Relaxed surfaces of RbLiHfTeO6 (R3)

Miller indices refer to the conventional cell with roughly a = 5.6 Å, c = 13.8 Å. A slab's termination, or an adsorbate's site, needn't be the most stable one. Unless it was free, the lattice is the bulk crystal's, which may come from another functional.

A (01-12) slab (6 Hf, 6 Li, 36 O, 6 Rb and 6 Te atoms), relaxed in r2SCAN+rVV10 with the first 26 atoms held:
60
Lattice="7.9695 0 0 0.0208 7.9695 0 0 0 27.8541" pbc="T T F"
O 4.14 3.818 11.935
O 0.165 7.803 11.935
Rb 2.002 1.997 12.027
Rb 5.997 5.981 12.027
O 7.849 3.968 12.086
O 3.875 7.952 12.086
Li 6.392 2.401 12.429
Li 2.417 6.385 12.429
O 5.895 0.15 13.848
O 1.921 4.135 13.848
O 7.962 2.062 13.884
O 3.988 6.046 13.884
Hf 0.004 0.004 14.013
Te 3.999 0.015 14.024
O 6.057 3.859 13.997
Te 0.025 3.999 14.024
Hf 3.999 3.988 14.013
O 2.082 7.844 13.997
O 3.829 1.911 14.16
O 7.824 5.895 14.16
O 0.165 3.828 15.919
O 4.16 7.813 15.919
Rb 5.997 2.007 16.011
Rb 2.023 5.992 16.011
O 3.875 3.978 16.071
O 7.87 7.963 16.071
Rb 6.135 2.174 7.577
Rb 1.811 6.045 7.593
O 0.353 3.729 8.048
O 7.953 0.149 8.096
O 3.75 3.898 8.088
Li 2.044 3.024 8.197
Li 6.033 5.981 9.183
O 5.909 4.122 9.796
Te 0.002 0.023 9.941
O 1.965 0.017 9.91
O 4.088 2.006 9.918
Hf 0.051 3.951 9.928
Te 4.002 3.96 9.944
O 4.013 5.936 9.926
O 7.923 6.047 9.862
O 5.996 7.818 9.905
Hf 3.965 0.038 10.164
O 2.105 3.931 10.166
O 7.764 1.888 10.292
Li 2.602 2.501 16.238
O 3.899 1.995 17.778
Hf 0.055 3.901 17.849
Hf 3.983 7.963 17.841
O 5.998 4.073 17.925
Te 7.975 7.952 17.909
O 2.036 3.933 17.958
Te 4 3.964 18.107
O 4.069 5.955 18.077
O 1.903 7.944 18.075
O 7.928 1.861 18.205
O 7.918 6.049 18.235
O 6.074 7.887 18.298
Li 5.959 5.911 18.55
O 4.096 3.858 19.887
